Relaxed structures from a DFT study of interstitial H in amorphous Ga-Zn oxide (Ga:Zn = 1:2)

They can include metastable forms and reference structures, such as a clean host or a free molecule. Learned potentials proposed many of the starting structures, and made any amorphous part.

A periodic cell (Ga24HO84Zn48, charge -1), relaxed in r2SCAN:
157
Lattice="12.6194 0 0 0 12.6194 0 0 0 12.6194" pbc="T T T"
O 3.084 3.228 0.111
O 3.079 12.58 0.089
Ga 9.938 0.575 0.315
Zn 1.992 1.638 0.326
Zn 3.485 7.696 0.294
Zn 11.879 10.322 0.316
O 8.441 12.164 0.281
O 1.666 8.702 0.391
Ga 2.449 10.76 0.402
O 6.733 9.429 0.499
O 2.186 6.166 0.847
Zn 7.627 7.688 0.932
O 11.973 3.766 1.047
Zn 8.401 10.409 1.04
Zn 4.701 0.531 1.09
O 9.428 8.578 1.108
Ga 2.967 4.615 1.331
Ga 5.172 9.768 1.442
Ga 5.877 3.619 1.482
O 11.747 7.094 1.503
Ga 1.024 7.376 1.559
O 0.817 1.126 1.757
O 4.718 5.034 1.848
O 10.341 1.433 1.867
Ga 12.016 2.214 2.041
O 5.257 2.026 2.128
O 4.405 8.223 2.127
O 11.89 9.82 2.114
Zn 11.374 5.223 2.17
O 2.195 10.902 2.226
O 5.265 11.449 2.22
O 7.381 3.847 2.511
Ga 10.721 8.485 2.474
O 2.113 3.776 2.737
O 7.261 6.985 2.718
Zn 1.659 0.023 3.044
Zn 5.261 6.51 3.05
O 8.132 10.385 2.962
Zn 0.903 9.83 3.132
Zn 6.914 11.92 3.208
O 8.128 0.683 3.322
O 9.76 5.372 3.302
H 2.875 3.644 3.373
Ga 7.948 5.358 3.399
O 1.483 7.712 3.353
Ga 9.884 1.224 3.737
Zn 8.034 8.545 3.721
O 3.414 0.684 3.774
Zn 7.431 2.381 3.803
O 11.715 2.542 3.821
Zn 4.398 2.41 3.889
O 12.429 5.332 3.86
Zn 3.422 8.352 3.92
Zn 4.089 11.502 3.893
Zn 0.729 3.655 4.152
O 10.035 8.72 4.155
O 10.722 12.296 4.207
Zn 9.5 10.885 4.269
Zn 10.579 4.081 4.51
Ga 0.752 6.609 4.795
O 4.442 6.958 4.825
O 9.181 2.607 4.875
O 6.862 5.371 4.895
O 6.583 8.782 4.899
O 0.396 9.654 4.927
O 3.354 10.032 4.853
O 1.279 12.149 4.982
O 5.841 11.761 5.065
O 6.029 2.119 5.155
Zn 2.346 1.104 5.436
Zn 3.214 4.077 5.54
Zn 12.028 12.281 5.583
O 1.584 2.837 5.65
O 2.057 5.705 5.704
Zn 6.227 7.061 5.72
Zn 11.384 9.01 5.674
Ga 1.811 10.37 5.802
Ga 6.689 10.293 5.863
Zn 6.194 3.906 6.022
O 8.47 10.776 5.952
Ga 5.573 0.649 6.145
O 12.203 7.293 6.146
O 11.082 4.06 6.411
Zn 3.344 6.877 6.564
O 11.154 10.687 6.734
O 3.802 0.823 6.769
Zn 12.589 2.82 6.78
Zn 9.334 3.183 6.83
O 12.046 0.997 6.933
O 2.181 8.483 7.037
O 4.497 3.816 7.109
Zn 11.296 5.831 7.102
O 7.638 3.994 7.346
O 7.225 7.119 7.413
Ga 9.455 10.662 7.503
O 6.216 9.914 7.588
O 1.689 11.009 7.557
O 6.28 0.442 7.819
Ga 0.705 7.841 8.018
Zn 2.938 12.324 8.116
Zn 3.974 2.303 8.218
Ga 7.899 5.586 8.191
O 4.194 6.607 8.253
Zn 12.465 10.899 8.278
Zn 10.897 0.654 8.359
O 9.742 5.756 8.356
Zn 7.99 0.772 8.501
O 9.575 2.147 8.535
O 0.826 3.15 8.506
O 0.063 6.177 8.498
Ga 7.262 8.652 8.462
O 9.05 9.176 8.548
Zn 5.045 4.939 8.616
Zn 2.874 9.592 8.61
O 9.386 12.098 8.605
O 12.098 9.044 8.677
Zn 5.753 11.399 8.752
Ga 0.695 4.721 9.401
O 3.891 11.079 9.381
O 2.94 1.12 9.473
Zn 1.026 1.557 9.465
O 12.443 12.485 9.488
O 6.684 5.471 9.686
O 1.887 8.294 9.696
Zn 10.537 8.588 9.731
O 4.791 3.233 9.866
Zn 3.135 6.815 9.856
Ga 10.366 5.444 10.068
O 6.411 8.45 10.068
O 2.263 5.107 10.191
Ga 9.201 2.497 10.302
O 7.548 1.636 10.366
O 6.703 11.182 10.363
O 11.862 4.498 10.547
O 9.132 4.243 10.754
Ga 6.045 6.854 10.821
O 10.001 7.037 10.821
Zn 3.806 12.523 10.849
Ga 5.927 2.352 11.014
Zn 3.308 3.809 10.976
Zn 0.853 8.986 11.122
Zn 5.801 9.832 11.308
Ga 0.013 12.477 11.331
O 4.322 6.875 11.4
O 0.617 1.632 11.467
O 11.582 9.087 11.491
Zn 7.232 12.532 11.5
O 10.292 1.812 11.583
Zn 7.607 4.809 11.629
O 5.388 0.762 11.768
O 1.072 10.978 11.756
Zn 11.827 3.084 11.861
O 6.394 3.518 12.337
O 7.109 6.475 12.265
Zn 10.688 7.651 12.446
O 4.105 9.922 12.505
O 11.288 12.054 12.466

A periodic cell (Ga24HO84Zn48, charge -1), relaxed in HSE06:
157
Lattice="12.6194 0 0 0 12.6194 0 0 0 12.6194" pbc="T T T"
O 3.077 3.24 0.113
O 3.082 12.591 0.084
Ga 9.941 0.571 0.305
Zn 1.986 1.644 0.32
Zn 3.483 7.694 0.306
Zn 11.893 10.335 0.309
O 8.456 12.151 0.261
O 1.664 8.693 0.403
Ga 2.457 10.779 0.405
O 6.725 9.422 0.51
O 2.188 6.163 0.861
Zn 7.62 7.68 0.932
O 11.944 3.762 1.046
Zn 8.395 10.404 1.038
Zn 4.712 0.528 1.09
O 9.425 8.57 1.109
Ga 2.967 4.613 1.34
Ga 5.164 9.768 1.444
Ga 5.872 3.622 1.485
O 11.747 7.095 1.507
Ga 1.022 7.367 1.565
O 0.818 1.145 1.759
O 10.347 1.419 1.857
O 4.716 5.035 1.851
Ga 12.009 2.216 2.037
O 5.254 2.032 2.121
O 4.405 8.229 2.136
O 11.881 9.82 2.102
Zn 11.367 5.225 2.178
O 2.178 10.911 2.218
O 5.271 11.442 2.22
O 7.375 3.852 2.508
Ga 10.722 8.486 2.463
O 2.102 3.783 2.734
O 7.265 6.981 2.718
Zn 1.672 0.035 3.032
O 8.14 10.383 2.96
Zn 5.258 6.505 3.071
Zn 0.892 9.819 3.114
Zn 6.922 11.907 3.224
O 8.12 0.689 3.275
O 9.75 5.355 3.308
H 2.854 3.652 3.368
Ga 7.944 5.354 3.398
O 1.472 7.717 3.354
Ga 9.868 1.213 3.715
Zn 8.043 8.543 3.714
O 3.42 0.682 3.774
Zn 7.431 2.375 3.791
O 11.714 2.545 3.809
Zn 4.405 2.423 3.889
O 12.43 5.335 3.857
Zn 3.416 8.36 3.931
Zn 4.107 11.511 3.895
O 10.047 8.721 4.143
Zn 0.725 3.654 4.153
O 10.705 12.298 4.202
Zn 9.512 10.863 4.275
Zn 10.574 4.06 4.508
Ga 0.752 6.601 4.795
O 4.45 6.983 4.839
O 3.335 10.052 4.843
O 9.18 2.585 4.864
O 6.854 5.369 4.885
O 6.616 8.78 4.913
O 0.398 9.683 4.918
O 1.265 12.193 4.976
O 5.854 11.751 5.072
O 6.052 2.099 5.16
Zn 2.365 1.135 5.427
Zn 3.22 4.075 5.531
Zn 12.006 12.316 5.577
O 1.564 2.844 5.665
O 2.067 5.709 5.688
Zn 6.244 7.061 5.722
Zn 11.406 9.008 5.674
Ga 1.795 10.449 5.76
Ga 6.707 10.288 5.871
Zn 6.192 3.893 6.015
O 8.479 10.779 5.957
Ga 5.581 0.641 6.145
O 12.201 7.286 6.131
O 11.071 4.065 6.407
Zn 3.337 6.874 6.58
O 11.154 10.688 6.733
O 3.813 0.814 6.764
Zn 12.578 2.818 6.799
Zn 9.335 3.175 6.825
O 12.008 1.004 6.942
O 4.51 3.807 7.122
Zn 11.291 5.834 7.103
O 2.179 8.456 7.058
O 7.644 4.001 7.332
O 7.234 7.11 7.423
Ga 9.461 10.661 7.504
O 1.697 11.009 7.533
O 6.234 9.901 7.587
O 6.285 0.416 7.812
Ga 0.71 7.838 8.033
Zn 2.953 12.315 8.111
Zn 3.988 2.293 8.22
Ga 7.904 5.578 8.192
O 4.194 6.593 8.268
Zn 12.477 10.894 8.262
Zn 10.885 0.648 8.382
O 9.74 5.75 8.366
Zn 7.986 0.766 8.508
O 9.555 2.14 8.541
O 0.792 3.154 8.533
O 0.068 6.174 8.49
Ga 7.276 8.642 8.462
O 9.055 9.178 8.545
Zn 5.048 4.93 8.619
Zn 2.866 9.584 8.591
O 9.378 12.087 8.609
O 12.101 9.042 8.667
Zn 5.757 11.374 8.753
Ga 0.684 4.729 9.411
O 3.889 11.074 9.369
O 2.938 1.112 9.463
Zn 1.031 1.558 9.474
O 12.448 12.478 9.488
O 6.687 5.464 9.684
O 1.887 8.299 9.707
Zn 10.546 8.593 9.733
O 4.784 3.224 9.885
Zn 3.132 6.817 9.865
Ga 10.358 5.447 10.075
O 6.427 8.441 10.064
O 2.249 5.113 10.2
Ga 9.19 2.5 10.302
O 7.54 1.643 10.371
O 6.682 11.183 10.379
O 11.858 4.517 10.559
O 9.131 4.24 10.758
Ga 6.049 6.848 10.812
O 10.017 7.04 10.82
Zn 3.814 12.524 10.843
Ga 5.924 2.353 11.026
Zn 3.308 3.828 10.984
Zn 0.867 8.981 11.145
Zn 5.821 9.809 11.317
Ga 0.016 12.475 11.324
O 4.333 6.894 11.401
O 0.609 1.627 11.466
O 11.592 9.09 11.493
Zn 7.234 12.537 11.495
O 10.28 1.813 11.578
Zn 7.607 4.805 11.637
O 5.392 0.764 11.77
O 1.074 10.984 11.771
Zn 11.812 3.091 11.858
O 7.125 6.482 12.244
O 6.389 3.521 12.342
Zn 10.691 7.665 12.444
O 11.288 12.058 12.45
O 4.101 9.932 12.516

A periodic cell (Ga24HO84Zn48, charge -1), relaxed in r2SCAN:
157
Lattice="12.6194 0 0 0 12.6194 0 0 0 12.6194" pbc="T T T"
O 8.649 11.998 0.108
O 3.149 0.263 0.205
O 3.293 3.366 0.178
Zn 11.718 10.305 0.248
Ga 10.027 0.559 0.316
Zn 2.043 1.906 0.267
O 1.361 8.472 0.472
O 6.712 9.505 0.506
Ga 2.402 11.172 0.464
Zn 3.269 7.896 0.552
Zn 7.45 7.711 0.815
O 11.818 3.791 0.915
O 2.374 6.133 1.041
O 9.324 8.482 0.97
Zn 8.432 10.32 1.007
Zn 4.763 0.671 1.344
Ga 5.15 9.908 1.309
Ga 6.114 3.821 1.438
O 11.576 7.06 1.42
Ga 3.214 4.615 1.551
O 0.886 1.403 1.73
Ga 0.907 7.042 1.703
O 4.971 5.211 1.79
O 10.351 1.446 1.917
Ga 11.991 2.342 2.048
Zn 11.257 5.194 2.149
O 11.572 9.903 2.063
O 5.435 2.261 2.193
O 4.389 8.419 2.165
O 1.97 11.079 2.228
O 5.191 11.517 2.269
Ga 10.587 8.403 2.381
O 7.576 3.901 2.54
O 7.298 6.986 2.684
Zn 0.67 9.832 2.933
O 8.153 10.394 2.929
Zn 1.552 0.204 3.028
Zn 5.273 6.712 2.979
O 7.908 0.718 3.095
O 2.848 3.773 3.123
O 0.339 5.603 3.125
Zn 6.888 11.804 3.21
O 1.417 7.995 3.274
Ga 7.996 5.409 3.48
O 9.835 5.367 3.491
Ga 9.611 1.069 3.636
Zn 4.157 2.506 3.637
Zn 7.157 2.357 3.653
Zn 7.973 8.559 3.675
O 3.371 0.741 3.797
O 12.076 2.924 3.774
Zn 3.303 8.489 3.884
Zn 4.043 11.542 3.887
Zn 1.148 3.921 3.967
O 9.95 8.668 4.082
Zn 9.66 10.687 4.18
O 10.625 12.295 4.157
Zn 10.542 3.867 4.494
Ga 0.778 6.684 4.633
O 9.163 2.45 4.83
O 4.309 6.994 4.751
O 6.477 8.829 4.823
O 0.195 9.916 4.81
O 6.77 5.376 4.883
O 3.233 10.153 4.874
O 1.125 12.41 4.948
O 5.718 2.225 5.045
O 5.842 11.813 5.066
Zn 2.333 1.189 5.497
Zn 6.085 7.091 5.626
Ga 1.628 10.672 5.593
Zn 11.849 12.326 5.601
O 1.733 3.015 5.688
O 11.906 7.145 5.698
Zn 11.443 8.981 5.761
Ga 6.743 10.325 5.784
O 8.524 10.758 5.843
Zn 2.751 6.576 5.942
Zn 6.214 3.879 6.029
Ga 5.422 0.702 6.066
O 11.123 3.964 6.379
Zn 0.018 2.768 6.679
O 3.703 0.674 6.813
Zn 9.413 3.045 6.817
O 11.114 10.716 6.762
O 11.908 1.054 6.936
Zn 11.266 5.82 6.894
O 2.047 8.156 6.996
Zn 2.847 3.729 7.089
O 7.73 3.954 7.226
O 7.139 7.107 7.275
O 4.772 3.473 7.428
O 1.614 10.914 7.431
O 6.436 10.02 7.549
Ga 9.39 10.632 7.464
O 2.881 5.585 7.635
O 6.143 0.557 7.82
Ga 7.979 5.607 7.985
O 9.79 5.784 8.197
Ga 0.746 7.667 8.227
Zn 2.892 9.263 8.215
Zn 2.938 12.026 8.218
H 3.602 5.745 8.265
Zn 12.461 10.779 8.274
Zn 10.874 0.582 8.44
O 1.315 3.088 8.378
O 0.032 5.994 8.362
Ga 7.253 8.58 8.401
O 12.019 8.884 8.444
Zn 7.922 0.788 8.516
Zn 4.522 1.768 8.51
O 9.532 2.084 8.549
O 9.027 9.126 8.518
O 9.268 12.057 8.585
Zn 5.703 11.343 8.673
Zn 5.535 4.402 8.953
O 3.927 10.502 9.072
Ga 0.774 4.61 9.323
O 12.481 12.436 9.444
Zn 1.352 1.524 9.495
O 3.166 0.723 9.608
O 6.997 5.5 9.563
Zn 10.541 8.499 9.631
O 1.786 8.19 9.75
Ga 10.438 5.311 9.868
O 6.21 8.433 9.87
O 4.447 5.651 10.038
O 4.916 2.869 10.138
O 11.8 4.099 10.122
Ga 9.221 2.45 10.336
O 7.615 1.489 10.426
Zn 2.811 6.747 10.528
O 5.809 11.447 10.57
O 1.904 5.04 10.652
Ga 5.718 6.874 10.725
O 10.209 6.894 10.704
O 9.234 4.205 10.759
Zn 4.829 9.647 10.801
Zn 3.55 4.092 11.045
Zn 4.214 12.593 11.146
Ga 6.176 2.283 11.328
Zn 0.873 9.001 11.265
Ga 0.091 12.497 11.284
O 0.728 1.658 11.367
Zn 7.737 5.072 11.423
O 11.519 9.165 11.356
O 10.365 1.736 11.55
O 4.195 7.815 11.479
Zn 7.185 12.235 11.597
O 1.168 11.021 11.716
Zn 11.858 3.078 11.759
O 6.835 6.523 12.144
O 5.712 0.808 12.263
O 6.714 3.658 12.347
Zn 10.703 7.646 12.342
O 3.92 10.25 12.575
O 11.51 12.163 12.596

A periodic cell (Ga24HO84Zn48, charge -1), relaxed in HSE06:
157
Lattice="12.6194 0 0 0 12.6194 0 0 0 12.6194" pbc="T T T"
O 8.647 12.002 0.108
O 3.151 0.264 0.195
O 3.276 3.374 0.181
Zn 11.751 10.326 0.246
Ga 10.021 0.561 0.316
Zn 2.037 1.901 0.27
O 1.361 8.456 0.466
O 6.703 9.501 0.515
Ga 2.405 11.179 0.461
Zn 3.266 7.886 0.556
Zn 7.449 7.709 0.814
O 11.802 3.785 0.919
O 9.322 8.486 0.972
Zn 8.421 10.32 1.002
O 2.371 6.129 1.051
Zn 4.776 0.66 1.328
Ga 5.143 9.907 1.309
Ga 6.108 3.818 1.44
O 11.574 7.066 1.423
Ga 3.21 4.614 1.555
O 0.881 1.409 1.737
Ga 0.906 7.039 1.708
O 4.967 5.203 1.792
O 10.357 1.435 1.918
Ga 11.987 2.344 2.049
O 11.581 9.904 2.054
O 5.431 2.256 2.183
Zn 11.259 5.201 2.15
O 4.389 8.421 2.162
O 1.961 11.084 2.216
O 5.193 11.512 2.268
Ga 10.591 8.416 2.368
O 7.561 3.902 2.542
O 7.299 6.982 2.685
Zn 0.673 9.829 2.932
O 8.148 10.393 2.926
Zn 1.553 0.201 3.027
Zn 5.271 6.708 2.979
O 7.909 0.713 3.093
O 2.853 3.774 3.125
O 0.34 5.611 3.118
Zn 6.888 11.802 3.217
O 1.415 7.996 3.271
O 9.823 5.35 3.484
Ga 7.992 5.405 3.478
Ga 9.608 1.067 3.632
Zn 7.158 2.35 3.645
Zn 4.158 2.497 3.625
Zn 7.976 8.559 3.668
O 3.368 0.74 3.803
O 12.078 2.942 3.764
Zn 3.302 8.483 3.884
Zn 4.051 11.548 3.892
Zn 1.156 3.929 3.973
O 9.955 8.675 4.066
Zn 9.643 10.692 4.181
O 10.611 12.296 4.163
Zn 10.537 3.858 4.495
Ga 0.774 6.683 4.632
O 9.164 2.442 4.826
O 4.319 7 4.752
O 6.5 8.825 4.837
O 0.199 9.923 4.809
O 6.777 5.372 4.885
O 3.225 10.157 4.86
O 1.125 12.407 4.949
O 5.727 2.217 5.046
O 5.85 11.806 5.074
Zn 2.336 1.18 5.501
Zn 6.101 7.088 5.627
Ga 1.63 10.673 5.589
Zn 11.847 12.321 5.595
O 1.731 3.004 5.696
O 11.898 7.137 5.689
Zn 11.44 8.974 5.726
Ga 6.75 10.319 5.792
Zn 2.758 6.579 5.947
O 8.524 10.754 5.852
Zn 6.218 3.871 6.033
Ga 5.43 0.7 6.065
O 11.119 3.966 6.377
Zn 0.011 2.763 6.678
O 3.717 0.666 6.806
Zn 9.416 3.047 6.819
O 11.112 10.7 6.762
O 11.896 1.051 6.93
Zn 11.271 5.819 6.903
O 2.045 8.157 7.006
Zn 2.833 3.734 7.099
O 7.735 3.958 7.224
O 7.146 7.101 7.289
O 4.766 3.469 7.43
O 1.622 10.918 7.423
Ga 9.395 10.627 7.466
O 2.896 5.587 7.635
O 6.445 10.011 7.552
O 6.149 0.552 7.815
Ga 7.982 5.602 7.991
O 9.789 5.778 8.206
Ga 0.747 7.671 8.229
Zn 2.88 9.268 8.231
Zn 2.955 12.023 8.205
H 3.602 5.743 8.275
Zn 12.47 10.777 8.262
Zn 10.872 0.578 8.438
O 1.301 3.098 8.388
O 0.042 5.999 8.361
Ga 7.259 8.575 8.405
Zn 7.928 0.791 8.518
Zn 4.535 1.766 8.507
O 12.032 8.888 8.471
O 9.025 9.133 8.526
O 9.53 2.083 8.555
O 9.267 12.053 8.576
Zn 5.712 11.333 8.674
Zn 5.525 4.402 8.958
O 3.934 10.508 9.068
Ga 0.766 4.618 9.33
O 12.484 12.438 9.443
Zn 1.358 1.531 9.502
O 3.168 0.726 9.595
O 6.995 5.489 9.559
Zn 10.543 8.509 9.644
O 1.789 8.191 9.751
Ga 10.429 5.317 9.878
O 6.213 8.426 9.867
O 4.452 5.658 10.041
O 4.916 2.87 10.143
O 11.799 4.124 10.138
Ga 9.218 2.455 10.336
O 7.613 1.5 10.424
Zn 2.817 6.75 10.521
O 1.91 5.045 10.641
O 5.816 11.446 10.568
Ga 5.717 6.878 10.729
O 10.212 6.897 10.709
O 9.231 4.205 10.756
Zn 4.843 9.646 10.805
Zn 3.548 4.097 11.051
Zn 4.216 12.591 11.135
Ga 6.175 2.288 11.326
Zn 0.869 8.993 11.267
Ga 0.086 12.502 11.277
O 0.723 1.657 11.366
Zn 7.721 5.061 11.417
O 11.52 9.167 11.369
O 4.197 7.816 11.482
O 10.348 1.747 11.558
Zn 7.192 12.251 11.586
O 1.149 11.025 11.737
Zn 11.844 3.081 11.761
O 6.84 6.527 12.134
O 5.712 0.812 12.248
Zn 10.701 7.657 12.346
O 6.707 3.653 12.353
O 3.92 10.256 12.577
O 11.493 12.172 12.571

A periodic cell (Ga24O84Zn48), relaxed in r2SCAN:
156
Lattice="12.6194 0 0 0 12.6194 0 0 0 12.6194" pbc="T T T"
Zn 11.934 10.29 0.147
O 8.634 12.047 0.118
O 3.151 0.261 0.196
Zn 2.034 1.887 0.324
O 3.237 3.379 0.257
O 1.528 8.579 0.257
Ga 10.038 0.565 0.352
Zn 3.417 7.859 0.41
Ga 2.44 11.146 0.415
O 6.791 9.53 0.492
Zn 7.532 7.737 0.767
O 9.418 8.494 0.89
O 2.378 6.184 1.049
Zn 8.499 10.353 0.973
O 11.94 3.84 1.063
Ga 5.214 9.947 1.246
Zn 4.775 0.667 1.317
Ga 6.064 3.786 1.448
O 11.726 7.06 1.412
Ga 0.994 7.285 1.469
Ga 3.159 4.641 1.611
O 0.87 1.337 1.769
O 4.935 5.191 1.809
O 10.372 1.44 1.961
O 11.717 9.872 1.98
Ga 12.015 2.324 2.123
O 4.481 8.398 2.053
O 5.362 2.249 2.233
O 2.035 11.06 2.198
Zn 11.435 5.249 2.324
Ga 10.644 8.436 2.299
O 5.224 11.519 2.27
O 7.54 3.868 2.541
O 7.364 6.981 2.641
Zn 5.369 6.71 2.888
O 8.261 10.387 2.906
Zn 0.708 9.954 2.983
Zn 1.552 0.147 3.058
O 7.907 0.707 3.119
O 1.517 8.036 3.133
O 2.773 3.866 3.214
Zn 6.942 11.758 3.179
Ga 8.018 5.38 3.443
O 9.851 5.345 3.509
Zn 8.05 8.549 3.631
Ga 9.612 1.026 3.667
Zn 7.108 2.327 3.662
Zn 4.054 2.522 3.659
O 0.221 5.731 3.718
Zn 3.433 8.559 3.717
O 12.084 2.92 3.836
O 3.298 0.748 3.871
Zn 4.065 11.586 3.893
O 10.034 8.582 4.004
Zn 1.096 3.981 4.137
Zn 9.777 10.6 4.193
O 10.675 12.262 4.167
Zn 10.517 3.83 4.512
Ga 0.388 7.376 4.521
O 4.341 7.051 4.674
O 6.754 5.392 4.831
O 6.537 8.859 4.773
O 3.256 10.128 4.781
O 9.165 2.404 4.866
O 0.239 9.406 4.861
O 1.101 12.126 4.949
O 5.668 2.257 5.051
O 5.854 11.821 5.069
Zn 2.205 1.082 5.555
Zn 6.217 7.122 5.558
Zn 11.865 12.397 5.633
Ga 1.669 10.367 5.671
O 1.708 2.964 5.751
Ga 6.807 10.35 5.758
O 8.601 10.749 5.796
Zn 6.122 3.924 6.018
Ga 5.402 0.721 6.053
Zn 3.191 6.803 6.097
O 12.184 7.174 6.162
O 11.083 3.932 6.402
Zn 11.574 9.034 6.378
O 2.089 8.376 6.676
O 3.683 0.698 6.812
Zn 0.001 2.801 6.762
Zn 9.341 3.049 6.826
O 11.154 10.858 6.863
O 12.015 1.045 7.007
Zn 11.255 5.712 7.012
Zn 2.668 3.979 7.142
O 7.649 3.947 7.207
O 7.173 7.127 7.255
O 4.6 3.662 7.391
O 2.265 5.859 7.377
O 6.6 10.085 7.546
Ga 9.371 10.716 7.466
O 1.624 10.91 7.453
O 6.126 0.639 7.8
Ga 0.878 7.394 7.9
Ga 7.924 5.585 7.994
O 9.725 5.743 8.215
Zn 2.834 9.298 8.203
Zn 2.98 12.037 8.2
O 12.189 8.861 8.318
Zn 4.425 1.865 8.441
O 1.25 3.157 8.444
Ga 7.368 8.598 8.38
O 9.164 9.12 8.428
Zn 12.519 10.839 8.392
Zn 10.864 0.617 8.452
Zn 7.895 0.894 8.518
O 9.555 2.137 8.579
O 12.444 6.022 8.62
Zn 5.76 11.402 8.619
O 9.218 12.13 8.575
Zn 5.392 4.498 8.937
O 4.002 10.507 8.971
Zn 1.351 1.573 9.533
Ga 0.689 4.623 9.458
O 1.856 8.123 9.489
Zn 10.699 8.446 9.53
O 12.456 12.475 9.492
O 3.133 0.738 9.595
O 6.931 5.523 9.553
Ga 10.427 5.334 9.891
O 6.336 8.464 9.853
O 4.871 2.879 10.097
O 4.476 5.616 10.216
O 11.736 4.076 10.253
Zn 2.887 6.725 10.298
O 7.631 1.536 10.433
Ga 9.251 2.49 10.379
O 5.831 11.506 10.521
O 1.911 5.082 10.68
Ga 5.768 6.916 10.695
O 10.182 6.943 10.669
Zn 4.909 9.703 10.707
O 9.183 4.25 10.768
Zn 0.99 8.98 11.021
Zn 4.218 0.018 11.116
Zn 3.536 4.104 11.136
Ga 6.151 2.315 11.274
O 4.219 7.912 11.313
O 11.67 9.117 11.264
Ga 0.086 12.557 11.323
O 0.724 1.701 11.416
Zn 7.669 5.068 11.433
O 10.365 1.797 11.636
Zn 7.199 12.293 11.569
O 1.159 11.039 11.696
Zn 11.855 3.12 11.905
O 5.703 0.845 12.238
O 6.814 6.548 12.164
O 6.632 3.672 12.347
Zn 10.773 7.666 12.277
O 3.995 10.298 12.522
O 11.486 12.133 12.588
